Relaxed structures from a DFT study of V on Ir's site at the 1/2⟨110⟩ 60° dislocation in Ir (Fm-3m)

They can include metastable forms and reference structures, such as a clean host or a free molecule. Learned potentials proposed many of the starting structures, and made any amorphous part.

The defect in the dipole's cell (Ir629V), relaxed in PBEsol with the first 420 atoms held:
630
Lattice="41.2196 0 -0.6772 1.2199 26.5685 0.7014 0 0 8.1259" pbc="T T T"
Ir 24.336 1.26 -0.314
Ir 35.643 3.057 -0.193
Ir 30.854 3.17 -0.224
Ir 26.027 3.374 -0.24
Ir 32.51 5.323 -0.163
Ir 27.737 5.492 -0.171
Ir 22.82 5.698 -0.175
Ir 40.429 3.069 -0.131
Ir 37.247 5.254 -0.142
Ir 34.148 7.5 -0.118
Ir 38.822 7.468 -0.115
Ir 29.502 7.641 -0.119
Ir 24.94 7.872 -0.109
Ir 20.484 8.04 -0.073
Ir 26.536 10.019 -0.053
Ir 16.011 7.983 0.024
Ir 21.998 10.23 -0.01
Ir 23.564 12.403 0.025
Ir 17.475 10.246 0.074
Ir 19.005 12.484 0.07
Ir 15.953 14.682 0.139
Ir 20.551 14.695 0.09
Ir 22.118 16.889 0.12
Ir 12.946 10.178 0.213
Ir 14.444 12.432 0.158
Ir 11.351 14.57 0.23
Ir 23.715 19.074 0.159
Ir 11.497 7.925 0.259
Ir 9.859 12.287 0.304
Ir 23.893 25.694 0.313
Ir 8.376 9.992 0.387
Ir 5.27 12.09 0.448
Ir 6.76 14.384 0.36
Ir 2.274 7.549 0.544
Ir 6.922 7.704 0.468
Ir 3.773 9.811 0.503
Ir 2.463 0.949 0.604
Ir 3.997 3.19 0.607
Ir 0.762 5.301 0.563
Ir 5.506 5.436 0.586
Ir 7.292 1.122 0.678
Ir 8.803 3.365 0.669
Ir 10.305 5.602 0.677
Ir 12.145 1.304 0.775
Ir 17.028 1.386 0.948
Ir 13.699 3.519 0.879
Ir 21.9 1.357 1.022
Ir 18.641 3.585 1.041
Ir 26.766 1.15 1.052
Ir 33.252 3.097 1.143
Ir 28.447 3.265 1.122
Ir 23.597 3.489 1.104
Ir 15.245 5.711 1.092
Ir 38.034 3.048 1.187
Ir 34.88 5.274 1.2
Ir 39.614 5.263 1.228
Ir 30.131 5.398 1.186
Ir 25.317 5.599 1.183
Ir 20.22 5.746 1.175
Ir 36.484 7.469 1.239
Ir 41.159 7.496 1.235
Ir 31.819 7.558 1.235
Ir 27.206 7.746 1.238
Ir 18.258 8.008 1.315
Ir 22.705 7.995 1.259
Ir 24.265 10.141 1.319
Ir 19.733 10.259 1.379
Ir 25.842 12.299 1.363
Ir 21.284 12.469 1.398
Ir 22.851 14.649 1.43
Ir 5.482 23.209 1.39
Ir 6.988 25.452 1.382
Ir 13.752 7.978 1.495
Ir 15.216 10.219 1.49
Ir 16.726 12.467 1.462
Ir 13.652 14.636 1.533
Ir 18.251 14.704 1.465
Ir 15.171 16.891 1.512
Ir 19.802 16.921 1.481
Ir 12.038 19.034 1.535
Ir 16.707 19.131 1.51
Ir 21.382 19.122 1.511
Ir 8.789 21.141 1.481
Ir 13.537 21.285 1.504
Ir 18.272 21.353 1.531
Ir 10.291 23.387 1.456
Ir 15.081 23.522 1.514
Ir 11.82 25.629 1.454
Ir 12.154 12.372 1.579
Ir 9.054 14.484 1.645
Ir 10.546 16.768 1.584
Ir 7.398 18.868 1.626
Ir 23.007 21.306 1.554
Ir 24.653 23.467 1.613
Ir 19.867 23.557 1.579
Ir 16.652 25.742 1.564
Ir 21.483 25.749 1.647
Ir 9.222 7.81 1.74
Ir 10.664 10.097 1.656
Ir 7.565 12.187 1.735
Ir 5.95 16.577 1.71
Ir 26.309 25.604 1.682
Ir 6.079 9.893 1.807
Ir 4.466 14.286 1.794
Ir 0.049 0.886 1.904
Ir 1.602 3.119 1.934
Ir 3.131 5.362 1.928
Ir 4.603 7.618 1.871
Ir 1.461 9.747 1.895
Ir 2.972 12.011 1.86
Ir 4.875 1.031 1.997
Ir 6.399 3.274 1.99
Ir 7.892 5.521 1.958
Ir 9.719 1.218 2.072
Ir 11.224 3.461 2.081
Ir 14.583 1.353 2.225
Ir 19.468 1.397 2.347
Ir 16.165 3.555 2.34
Ir 12.782 5.647 2.277
Ir 24.336 1.26 2.395
Ir 21.138 3.581 2.435
Ir 35.643 3.057 2.515
Ir 30.854 3.17 2.485
Ir 26.027 3.374 2.469
Ir 32.51 5.323 2.546
Ir 27.737 5.492 2.538
Ir 17.706 5.741 2.507
Ir 22.82 5.698 2.534
Ir 40.429 3.069 2.577
Ir 37.247 5.254 2.567
Ir 34.148 7.5 2.59
Ir 38.822 7.468 2.594
Ir 29.502 7.641 2.589
Ir 24.94 7.872 2.6
Ir 20.484 8.04 2.636
Ir 16.011 7.983 2.732
Ir 26.536 10.019 2.656
Ir 21.998 10.23 2.698
Ir 23.564 12.403 2.733
Ir 4.559 25.355 2.693
Ir 17.475 10.246 2.783
Ir 19.005 12.484 2.778
Ir 15.953 14.682 2.848
Ir 20.551 14.695 2.799
Ir 17.486 16.921 2.847
Ir 22.118 16.889 2.828
Ir 6.395 21.055 2.807
Ir 11.166 21.22 2.848
Ir 7.888 23.301 2.78
Ir 12.688 23.464 2.837
Ir 9.407 25.544 2.772
Ir 12.946 10.178 2.922
Ir 14.444 12.432 2.867
Ir 11.351 14.57 2.938
Ir 12.857 16.839 2.896
Ir 9.711 18.96 2.923
Ir 14.371 19.093 2.871
Ir 19.045 19.142 2.863
Ir 23.715 19.074 2.867
Ir 15.905 21.333 2.87
Ir 20.639 21.343 2.898
Ir 17.475 23.554 2.904
Ir 14.233 25.7 2.857
Ir 11.497 7.925 2.968
Ir 9.859 12.287 3.013
Ir 8.244 16.68 2.993
Ir 22.258 23.529 2.953
Ir 23.893 25.694 3.022
Ir 19.07 25.762 2.969
Ir 8.376 9.992 3.096
Ir 6.76 14.384 3.069
Ir 5.106 18.754 3.079
Ir 6.922 7.704 3.177
Ir 3.773 9.811 3.212
Ir 5.27 12.09 3.156
Ir 2.463 0.949 3.312
Ir 3.997 3.19 3.316
Ir 0.762 5.301 3.272
Ir 5.506 5.436 3.295
Ir 2.274 7.549 3.253
Ir 7.292 1.122 3.386
Ir 8.803 3.365 3.377
Ir 10.305 5.602 3.386
Ir 12.145 1.304 3.484
Ir 13.699 3.519 3.587
Ir 17.028 1.386 3.657
Ir 21.9 1.357 3.731
Ir 18.641 3.585 3.749
Ir 26.766 1.15 3.761
Ir 28.447 3.265 3.831
Ir 23.597 3.489 3.813
Ir 15.245 5.711 3.801
Ir 38.034 3.048 3.895
Ir 33.252 3.097 3.852
Ir 34.88 5.274 3.908
Ir 39.614 5.263 3.937
Ir 30.131 5.398 3.894
Ir 25.317 5.599 3.892
Ir 20.22 5.746 3.883
Ir 36.484 7.469 3.947
Ir 41.159 7.496 3.944
Ir 31.819 7.558 3.943
Ir 27.206 7.746 3.947
Ir 18.258 8.008 4.023
Ir 22.705 7.995 3.968
Ir 24.265 10.141 4.028
Ir 19.733 10.259 4.088
Ir 25.842 12.299 4.071
Ir 21.284 12.469 4.106
Ir 22.851 14.649 4.139
Ir 5.482 23.209 4.098
Ir 6.988 25.452 4.091
Ir 13.752 7.978 4.203
Ir 15.216 10.219 4.199
Ir 16.726 12.467 4.17
Ir 13.652 14.636 4.241
Ir 18.251 14.704 4.174
Ir 15.171 16.891 4.221
Ir 19.802 16.921 4.19
Ir 12.038 19.034 4.244
Ir 16.707 19.132 4.218
Ir 21.382 19.122 4.219
Ir 8.789 21.141 4.19
Ir 13.537 21.285 4.213
Ir 18.272 21.353 4.239
Ir 10.291 23.387 4.164
Ir 15.081 23.522 4.222
Ir 11.82 25.629 4.163
Ir 12.154 12.372 4.288
Ir 10.546 16.768 4.292
Ir 7.398 18.868 4.335
Ir 23.007 21.306 4.263
Ir 24.653 23.467 4.322
Ir 19.867 23.557 4.287
Ir 16.652 25.742 4.273
Ir 9.222 7.81 4.449
Ir 10.664 10.097 4.365
Ir 7.565 12.187 4.444
Ir 9.054 14.484 4.353
Ir 5.95 16.577 4.419
Ir 26.309 25.604 4.39
Ir 21.483 25.749 4.355
Ir 6.079 9.893 4.516
Ir 4.466 14.286 4.503
Ir 0.049 0.886 4.613
Ir 1.602 3.119 4.642
Ir 3.131 5.362 4.637
Ir 4.603 7.618 4.579
Ir 1.461 9.747 4.604
Ir 2.972 12.011 4.569
Ir 4.875 1.031 4.705
Ir 6.399 3.274 4.699
Ir 7.892 5.521 4.667
Ir 9.719 1.218 4.78
Ir 11.224 3.461 4.79
Ir 14.583 1.353 4.933
Ir 16.165 3.555 5.048
Ir 12.782 5.647 4.985
Ir 24.336 1.26 5.103
Ir 19.468 1.397 5.056
Ir 21.138 3.581 5.144
Ir 35.643 3.057 5.224
Ir 30.854 3.17 5.194
Ir 26.027 3.374 5.178
Ir 27.737 5.492 5.246
Ir 17.706 5.741 5.216
Ir 22.82 5.698 5.243
Ir 40.429 3.069 5.286
Ir 32.51 5.323 5.254
Ir 37.247 5.254 5.275
Ir 34.148 7.5 5.299
Ir 38.822 7.468 5.302
Ir 29.502 7.641 5.298
Ir 24.94 7.872 5.308
Ir 20.484 8.04 5.344
Ir 16.011 7.983 5.441
Ir 26.536 10.019 5.365
Ir 21.998 10.23 5.407
Ir 23.564 12.403 5.442
Ir 4.559 25.355 5.402
Ir 17.475 10.246 5.492
Ir 19.005 12.484 5.487
Ir 20.551 14.695 5.508
Ir 22.118 16.889 5.537
Ir 6.395 21.055 5.516
Ir 7.888 23.301 5.489
Ir 12.688 23.464 5.546
Ir 9.407 25.544 5.481
Ir 12.946 10.178 5.63
Ir 14.444 12.432 5.576
Ir 11.351 14.57 5.647
Ir 15.953 14.682 5.556
Ir 12.857 16.839 5.605
Ir 17.486 16.921 5.556
Ir 9.711 18.96 5.631
Ir 14.371 19.093 5.58
Ir 19.045 19.142 5.572
Ir 23.715 19.074 5.576
Ir 11.166 21.22 5.557
Ir 15.905 21.333 5.579
Ir 20.639 21.343 5.607
Ir 17.475 23.554 5.613
Ir 14.233 25.7 5.565
Ir 11.497 7.925 5.676
Ir 9.859 12.287 5.722
Ir 8.244 16.68 5.702
Ir 22.258 23.529 5.662
Ir 23.893 25.694 5.73
Ir 19.07 25.762 5.678
Ir 8.376 9.992 5.804
Ir 6.76 14.384 5.778
Ir 5.106 18.754 5.788
Ir 6.922 7.704 5.885
Ir 3.773 9.811 5.921
Ir 5.27 12.09 5.865
Ir 2.463 0.949 6.021
Ir 3.997 3.19 6.024
Ir 0.762 5.301 5.981
Ir 5.506 5.436 6.003
Ir 2.274 7.549 5.961
Ir 7.292 1.122 6.095
Ir 8.803 3.365 6.086
Ir 10.305 5.602 6.094
Ir 12.145 1.304 6.192
Ir 13.699 3.519 6.296
Ir 17.028 1.386 6.366
Ir 21.9 1.357 6.439
Ir 26.766 1.15 6.47
Ir 28.447 3.265 6.539
Ir 23.597 3.489 6.521
Ir 18.641 3.585 6.458
Ir 15.245 5.711 6.509
Ir 38.034 3.048 6.604
Ir 33.252 3.097 6.561
Ir 34.88 5.274 6.617
Ir 39.614 5.263 6.645
Ir 30.131 5.398 6.603
Ir 25.317 5.599 6.6
Ir 20.22 5.746 6.592
Ir 36.484 7.469 6.656
Ir 41.159 7.496 6.652
Ir 31.819 7.558 6.652
Ir 27.206 7.746 6.655
Ir 18.258 8.008 6.732
Ir 22.705 7.995 6.677
Ir 24.265 10.141 6.737
Ir 19.733 10.259 6.796
Ir 25.842 12.299 6.78
Ir 21.284 12.469 6.815
Ir 22.851 14.649 6.848
Ir 5.482 23.209 6.807
Ir 6.988 25.452 6.799
Ir 13.752 7.978 6.912
Ir 15.216 10.219 6.908
Ir 16.726 12.467 6.879
Ir 18.251 14.704 6.882
Ir 15.171 16.891 6.929
Ir 19.802 16.921 6.899
Ir 16.707 19.132 6.927
Ir 21.382 19.122 6.928
Ir 8.789 21.141 6.899
Ir 13.537 21.285 6.922
Ir 18.272 21.353 6.948
Ir 10.291 23.387 6.873
Ir 15.081 23.522 6.931
Ir 11.82 25.629 6.871
Ir 12.154 12.372 6.997
Ir 13.652 14.636 6.95
Ir 10.546 16.768 7.001
Ir 7.398 18.868 7.043
Ir 12.038 19.034 6.952
Ir 23.007 21.306 6.971
Ir 24.653 23.467 7.03
Ir 19.867 23.557 6.996
Ir 16.652 25.742 6.982
Ir 10.664 10.097 7.074
Ir 9.054 14.484 7.062
Ir 5.95 16.577 7.128
Ir 26.309 25.604 7.099
Ir 21.483 25.749 7.064
Ir 9.222 7.81 7.158
Ir 6.079 9.893 7.224
Ir 7.565 12.187 7.153
Ir 4.466 14.286 7.211
Ir 0.049 0.886 7.322
Ir 3.131 5.362 7.346
Ir 4.603 7.618 7.288
Ir 1.461 9.747 7.313
Ir 2.972 12.011 7.277
Ir 4.875 1.031 7.414
Ir 1.602 3.119 7.351
Ir 6.399 3.274 7.407
Ir 7.892 5.521 7.376
Ir 9.719 1.218 7.489
Ir 11.224 3.461 7.498
Ir 14.583 1.353 7.642
Ir 12.782 5.647 7.694
Ir 19.468 1.397 7.765
Ir 16.165 3.555 7.757
Ir 21.138 3.581 7.852
Ir 17.706 5.741 7.925
Ir 4.559 25.355 8.11
Ir 6.395 21.055 8.225
Ir 7.888 23.301 8.198
Ir 9.407 25.544 8.19
Ir 12.857 16.839 8.313
Ir 17.486 16.921 8.265
Ir 9.711 18.96 8.34
Ir 14.371 19.093 8.289
Ir 19.045 19.142 8.28
Ir 11.166 21.22 8.266
Ir 15.905 21.333 8.287
Ir 20.639 21.343 8.316
Ir 12.688 23.464 8.254
Ir 17.475 23.554 8.321
Ir 14.233 25.7 8.274
Ir 8.244 16.68 8.411
Ir 22.258 23.529 8.371
Ir 19.07 25.762 8.387
Ir 5.106 18.754 8.497
Ir 34.021 0.872 -0.26
Ir 29.194 1.037 -0.292
Ir 38.85 0.855 -0.19
Ir 35.734 9.694 -0.085
Ir 40.365 9.705 -0.111
Ir 31.114 9.809 -0.073
Ir 37.291 11.904 -0.063
Ir 38.816 14.145 -0.053
Ir 40.329 16.387 -0.074
Ir 41.797 18.629 -0.053
Ir 32.694 11.982 -0.034
Ir 28.117 12.181 -0.007
Ir 34.265 14.163 0.004
Ir 29.706 14.35 0.035
Ir 25.145 14.57 0.064
Ir 35.807 16.387 0.05
Ir 31.287 16.509 0.084
Ir 26.726 16.739 0.108
Ir 37.253 18.62 0.133
Ir 32.884 18.636 0.155
Ir 28.339 18.9 0.159
Ir 35.289 20.825 0.213
Ir 30.187 21.043 0.212
Ir 25.384 21.24 0.206
Ir 40.245 20.883 0.267
Ir 36.844 23.024 0.343
Ir 31.911 23.145 0.289
Ir 27.059 23.378 0.269
Ir 28.736 25.495 0.338
Ir 3.66 16.478 0.445
Ir 38.471 25.219 0.429
Ir 33.604 25.268 0.37
Ir 2.169 14.213 0.515
Ir 41.785 23.074 0.467
Ir 0.669 11.955 0.553
Ir 36.433 0.848 1.12
Ir 31.612 0.938 1.075
Ir 33.421 9.737 1.276
Ir 38.051 9.682 1.259
Ir 28.819 9.908 1.289
Ir 34.991 11.931 1.308
Ir 39.588 11.92 1.265
Ir 30.401 12.074 1.333
Ir 36.541 14.133 1.332
Ir 41.099 14.165 1.254
Ir 38.068 16.372 1.336
Ir 3.974 20.984 1.347
Ir 2.134 25.278 1.273
Ir 31.975 14.219 1.374
Ir 27.429 14.465 1.405
Ir 33.561 16.414 1.415
Ir 39.532 18.627 1.397
Ir 29.014 16.63 1.451
Ir 24.427 16.828 1.469
V 35.051 18.589 1.478
Ir 30.621 18.782 1.506
Ir 26.036 19 1.513
Ir 32.689 20.923 1.566
Ir 37.792 20.873 1.588
Ir 27.775 21.151 1.564
Ir 29.477 23.27 1.631
Ir 34.372 23.029 1.665
Ir 39.331 23.048 1.742
Ir 36.034 25.218 1.746
Ir 31.166 25.38 1.704
Ir 40.916 25.244 1.848
Ir 1.38 16.412 1.885
Ir 2.834 18.654 1.853
Ir 34.021 0.872 2.448
Ir 29.194 1.037 2.416
Ir 1.481 20.937 2.427
Ir 38.851 0.856 2.519
Ir 35.734 9.695 2.623
Ir 40.365 9.705 2.598
Ir 31.114 9.808 2.636
Ir 37.291 11.905 2.642
Ir 40.329 16.387 2.634
Ir 41.798 18.627 2.649
Ir 32.693 11.981 2.677
Ir 28.117 12.181 2.701
Ir 38.816 14.146 2.655
Ir 34.265 14.166 2.708
Ir 29.706 14.349 2.746
Ir 35.805 16.391 2.719
Ir 3.049 23.115 2.668
Ir 25.145 14.57 2.772
Ir 31.285 16.505 2.788
Ir 26.726 16.739 2.816
Ir 32.88 18.627 2.828
Ir 37.259 18.609 2.78
Ir 28.339 18.9 2.862
Ir 35.297 20.841 2.922
Ir 30.189 21.043 2.917
Ir 25.383 21.24 2.915
Ir 40.247 20.883 2.98
Ir 36.852 23.025 3.048
Ir 31.912 23.146 2.992
Ir 27.059 23.378 2.978
Ir 28.735 25.496 3.047
Ir 38.474 25.221 3.136
Ir 33.604 25.27 3.073
Ir 2.169 14.212 3.224
Ir 3.661 16.478 3.154
Ir 41.785 23.074 3.178
Ir 0.669 11.954 3.261
Ir 36.432 0.847 3.829
Ir 31.613 0.936 3.785
Ir 33.421 9.736 3.984
Ir 38.05 9.687 3.969
Ir 28.818 9.904 3.998
Ir 34.99 11.925 4.016
Ir 39.588 11.92 3.973
Ir 30.399 12.07 4.043
Ir 36.544 14.12 4.045
Ir 41.1 14.164 3.962
Ir 38.065 16.374 4.047
Ir 2.134 25.278 3.982
Ir 31.984 14.236 4.08
Ir 27.429 14.464 4.114
Ir 33.552 16.401 4.124
Ir 39.538 18.625 4.106
Ir 3.975 20.983 4.057
Ir 29.011 16.629 4.159
Ir 24.427 16.828 4.177
Ir 35.068 18.553 4.161
Ir 30.61 18.783 4.218
Ir 26.039 19 4.224
Ir 32.652 20.927 4.273
Ir 37.786 20.864 4.296
Ir 27.777 21.151 4.272
Ir 29.476 23.271 4.339
Ir 34.35 23.043 4.376
Ir 39.32 23.047 4.45
Ir 31.166 25.379 4.412
Ir 36.033 25.218 4.454
Ir 1.38 16.411 4.594
Ir 2.832 18.654 4.564
Ir 40.913 25.242 4.557
Ir 29.193 1.037 5.125
Ir 1.483 20.937 5.135
Ir 34.021 0.873 5.157
Ir 38.849 0.855 5.227
Ir 35.734 9.692 5.332
Ir 40.366 9.705 5.306
Ir 31.114 9.808 5.344
Ir 40.33 16.382 5.341
Ir 37.29 11.909 5.351
Ir 32.692 11.982 5.385
Ir 28.117 12.181 5.41
Ir 38.82 14.144 5.363
Ir 34.263 14.159 5.42
Ir 35.816 16.355 5.45
Ir 41.788 18.63 5.363
Ir 3.049 23.115 5.376
Ir 29.708 14.349 5.454
Ir 25.144 14.571 5.481
Ir 31.285 16.51 5.499
Ir 26.726 16.74 5.525
Ir 37.282 18.6 5.516
Ir 32.86 18.644 5.554
Ir 28.345 18.9 5.574
Ir 35.238 20.85 5.627
Ir 30.19 21.048 5.627
Ir 25.386 21.241 5.623
Ir 40.24 20.888 5.687
Ir 31.905 23.15 5.704
Ir 27.06 23.379 5.686
Ir 36.835 23.017 5.758
Ir 38.466 25.216 5.846
Ir 33.603 25.267 5.785
Ir 28.735 25.496 5.756
Ir 2.169 14.212 5.933
Ir 3.661 16.477 5.862
Ir 41.788 23.074 5.887
Ir 0.669 11.955 5.97
Ir 36.432 0.847 6.537
Ir 31.613 0.936 6.492
Ir 33.421 9.735 6.693
Ir 38.049 9.688 6.675
Ir 28.818 9.904 6.706
Ir 34.991 11.923 6.726
Ir 39.588 11.919 6.683
Ir 36.545 14.116 6.744
Ir 41.099 14.164 6.672
Ir 2.134 25.279 6.69
Ir 30.399 12.07 6.751
Ir 31.983 14.238 6.795
Ir 27.429 14.464 6.822
Ir 33.553 16.404 6.834
Ir 38.068 16.37 6.755
Ir 39.541 18.623 6.809
Ir 3.975 20.984 6.765
Ir 29.011 16.629 6.869
Ir 24.427 16.828 6.886
Ir 35.066 18.558 6.909
Ir 30.612 18.783 6.92
Ir 26.039 19 6.929
Ir 32.641 20.925 6.98
Ir 37.788 20.862 7.004
Ir 27.777 21.151 6.981
Ir 29.477 23.271 7.049
Ir 34.35 23.037 7.082
Ir 31.167 25.379 7.122
Ir 39.324 23.046 7.157
Ir 36.031 25.216 7.163
Ir 1.379 16.412 7.302
Ir 2.833 18.653 7.267
Ir 40.913 25.243 7.265
Ir 1.488 20.937 7.846
Ir 3.05 23.115 8.085
